Relaxed structures: P63/mmc Tm(10-10) on Fm-3m ZrN(100)

6 cells of Tm(10-10) on 11 of ZrN(100), with [1-210] along [01-2]; the film is strained by +2.9% and −4.1% in the plane and +0.4% along its normal. The learned potential PET-MAD placed the film on the substrate, for up to three pairs of terminations. DFT then relaxed up to 6 Å on each side of the interface, with the rest of the substrate held and the rest of the film rigid, and the same atoms of each slab alone.

The interface (N66Tm48Zr66), relaxed in r2SCAN+rVV10:
180
Lattice="3.2387 9.716 0 -9.716 6.4773 0 0 0 38.4" pbc="T T F"
N -3.234 3.24 7.008
N 0.004 3.24 7.008
N -9.712 6.478 7.008
N -6.473 6.478 7.008
N -3.234 6.478 7.008
N 0.004 6.478 7.008
N -6.473 9.717 7.008
N -3.234 9.717 7.008
N 0.004 9.717 7.008
N -6.473 12.956 7.008
N -3.234 12.956 7.008
Zr -1.618 1.62 7.211
Zr -4.856 4.858 7.211
Zr -1.618 4.858 7.211
Zr -8.095 8.097 7.211
Zr -4.856 8.097 7.211
Zr -1.618 8.097 7.211
Zr 1.621 8.097 7.211
Zr -8.095 11.336 7.211
Zr -4.856 11.336 7.211
Zr -1.618 11.336 7.211
Zr -4.857 14.574 7.211
N -1.617 1.619 9.363
Zr -3.239 3.237 9.396
Zr 0 3.237 9.396
N -4.856 4.857 9.363
N -1.617 4.857 9.363
Zr -6.478 6.476 9.396
Zr -3.239 6.476 9.396
Zr 0 6.476 9.396
N -8.095 8.096 9.363
N -4.856 8.096 9.363
N -1.617 8.096 9.363
N 1.621 8.096 9.363
Zr -6.478 9.715 9.396
Zr -3.239 9.715 9.396
Zr 0 9.715 9.396
Zr 3.238 9.715 9.396
N -8.095 11.335 9.363
N -4.856 11.335 9.363
N -1.617 11.335 9.363
Zr -6.478 12.954 9.396
Zr -3.239 12.954 9.396
N -4.856 14.573 9.363
N 0 0 11.672
Zr -1.619 1.619 11.672
N -3.239 3.239 11.672
N 0 3.239 11.672
Zr -4.858 4.858 11.672
Zr -1.619 4.858 11.672
Zr 1.619 4.858 11.672
N -6.477 6.477 11.672
N -3.239 6.477 11.672
N 0 6.477 11.672
Zr -8.097 8.097 11.672
Zr -4.858 8.097 11.672
Zr -1.619 8.097 11.672
Zr 1.619 8.097 11.672
N -6.477 9.716 11.672
N -3.239 9.716 11.672
N 0 9.716 11.672
Zr -4.858 11.335 11.672
Zr -1.619 11.335 11.672
N -6.477 12.955 11.672
N -3.239 12.955 11.672
Zr -4.858 14.574 11.672
Zr 0 0 13.962
N -1.619 1.619 13.962
Zr -3.239 3.239 13.962
Zr 0 3.239 13.962
N -4.858 4.858 13.962
N -1.619 4.858 13.962
N 1.619 4.858 13.962
Zr -6.477 6.477 13.962
Zr -3.239 6.477 13.962
Zr 0 6.477 13.962
N -8.097 8.097 13.962
N -4.858 8.097 13.962
N -1.619 8.097 13.962
N 1.619 8.097 13.962
Zr -6.477 9.716 13.962
Zr -3.239 9.716 13.962
Zr 0 9.716 13.962
N -4.858 11.335 13.962
N -1.619 11.335 13.962
Zr -6.477 12.955 13.962
Zr -3.239 12.955 13.962
N -4.858 14.574 13.962
N -3.239 3.237 16.24
N -6.478 6.473 16.243
N -3.244 6.473 16.243
N -6.478 9.714 16.25
N 0.008 9.716 16.244
N -0.004 0.002 16.262
Zr -1.618 1.619 16.274
N 0.003 3.24 16.26
Zr -4.863 4.851 16.267
Zr -1.614 4.864 16.27
Zr 1.622 4.867 16.294
N 0.004 6.481 16.264
Zr -8.099 8.096 16.279
Zr -4.86 8.093 16.274
Zr -1.616 8.096 16.273
Zr 1.625 8.091 16.288
N -3.249 9.713 16.25
Zr -4.867 11.338 16.294
Zr -1.627 11.328 16.273
N -3.237 12.948 16.263
N -6.481 12.952 16.275
Zr -4.863 14.564 16.292
N -1.613 1.628 18.527
Zr -3.227 3.238 18.492
Zr -0.004 3.25 18.512
N -4.847 4.84 18.507
N -1.618 4.87 18.537
Zr -9.699 6.495 18.508
Zr -6.487 6.459 18.488
Zr -3.224 6.476 18.497
Zr -0.022 6.492 18.517
N -4.874 8.074 18.521
N 1.622 8.108 18.545
Zr -6.499 9.703 18.512
Zr -3.232 9.688 18.506
Zr -0.033 9.728 18.499
N -1.619 11.33 18.546
Zr -3.231 12.927 18.511
N 1.613 4.872 18.564
N -8.108 8.098 18.555
N -1.632 8.092 18.555
N -4.859 11.32 18.567
Zr -6.464 12.958 18.579
N -4.849 14.558 18.576
Tm -1.654 1.772 20.904
Tm -4.742 4.768 20.857
Tm 1.557 4.812 20.942
Tm -4.967 7.925 20.852
Tm 1.524 8.297 20.86
Tm -4.811 11.115 20.942
Tm -1.69 4.92 20.985
Tm -8.111 8.095 21.03
Tm -1.54 11.297 20.977
Tm -4.658 14.664 20.968
Tm -1.72 8.11 21.065
Tm -6.445 13.155 22.64
Tm -0.023 3.721 23.693
Tm 0.527 6.982 23.733
Tm 2.408 10.059 23.695
Tm -3.367 12.145 23.74
Tm -5.666 5.614 23.756
Tm -4.146 8.826 23.771
Tm -3.272 3.053 24.332
Tm -1.081 9.622 24.62
Tm -2.365 6.237 24.651
Tm -7.554 7.915 24.771
Tm -6.499 11.023 24.768
Tm -5.347 14.358 25.06
Tm -0.562 2.226 26.695
Tm 0.518 5.465 26.695
Tm -4.88 7.084 26.695
Tm 1.597 8.703 26.695
Tm -3.801 10.323 26.695
Tm -2.721 13.561 26.695
Tm -2.72 4.656 27.838
Tm -8.118 6.275 27.838
Tm -1.641 7.895 27.838
Tm -7.039 9.514 27.838
Tm -0.561 11.133 27.838
Tm -5.959 12.753 27.838
Tm -0.026 3.844 29.808
Tm -5.424 5.464 29.808
Tm 1.054 7.083 29.808
Tm -4.344 8.702 29.808
Tm 2.133 10.322 29.808
Tm -3.264 11.941 29.808
Tm -3.268 3.037 30.985
Tm -2.188 6.275 30.985
Tm -7.586 7.895 30.985
Tm -1.109 9.514 30.985
Tm -6.506 11.133 30.985
Tm -5.427 14.372 30.985

The strained slab of P63/mmc Tm(10-10) alone (Tm48), relaxed in r2SCAN+rVV10:
48
Lattice="3.2387 9.716 0 -9.716 6.4773 0 0 0 24" pbc="T T F"
Tm -0.62 2.156 6.978
Tm 0.46 5.394 6.978
Tm -4.938 7.014 6.978
Tm 1.539 8.633 6.978
Tm -3.859 10.252 6.978
Tm -2.779 13.491 6.978
Tm -2.779 4.584 8.088
Tm -8.177 6.204 8.088
Tm -1.699 7.823 8.088
Tm -7.097 9.442 8.088
Tm -0.62 11.062 8.088
Tm -6.018 12.681 8.088
Tm -0.08 3.775 9.931
Tm -5.478 5.395 9.932
Tm 1 7.014 9.932
Tm -4.398 8.633 9.931
Tm 2.079 10.253 9.932
Tm -3.318 11.872 9.932
Tm -3.318 2.965 11.072
Tm -2.239 6.204 11.072
Tm -7.636 7.823 11.072
Tm -1.159 9.443 11.072
Tm -6.557 11.062 11.072
Tm -5.477 14.301 11.072
Tm -0.619 2.153 13.067
Tm 0.461 5.392 13.067
Tm -4.937 7.011 13.067
Tm 1.54 8.631 13.067
Tm -3.857 10.25 13.067
Tm -2.778 13.489 13.067
Tm -2.777 4.583 14.211
Tm -8.175 6.203 14.211
Tm -1.698 7.822 14.211
Tm -7.096 9.441 14.211
Tm -0.618 11.061 14.211
Tm -6.016 12.68 14.211
Tm -0.083 3.772 16.181
Tm -5.481 5.391 16.181
Tm 0.997 7.011 16.181
Tm -4.401 8.63 16.181
Tm 2.076 10.249 16.181
Tm -3.321 11.868 16.181
Tm -3.325 2.964 17.358
Tm -2.245 6.203 17.358
Tm -7.643 7.822 17.358
Tm -1.166 9.441 17.358
Tm -6.563 11.061 17.358
Tm -5.484 14.299 17.358
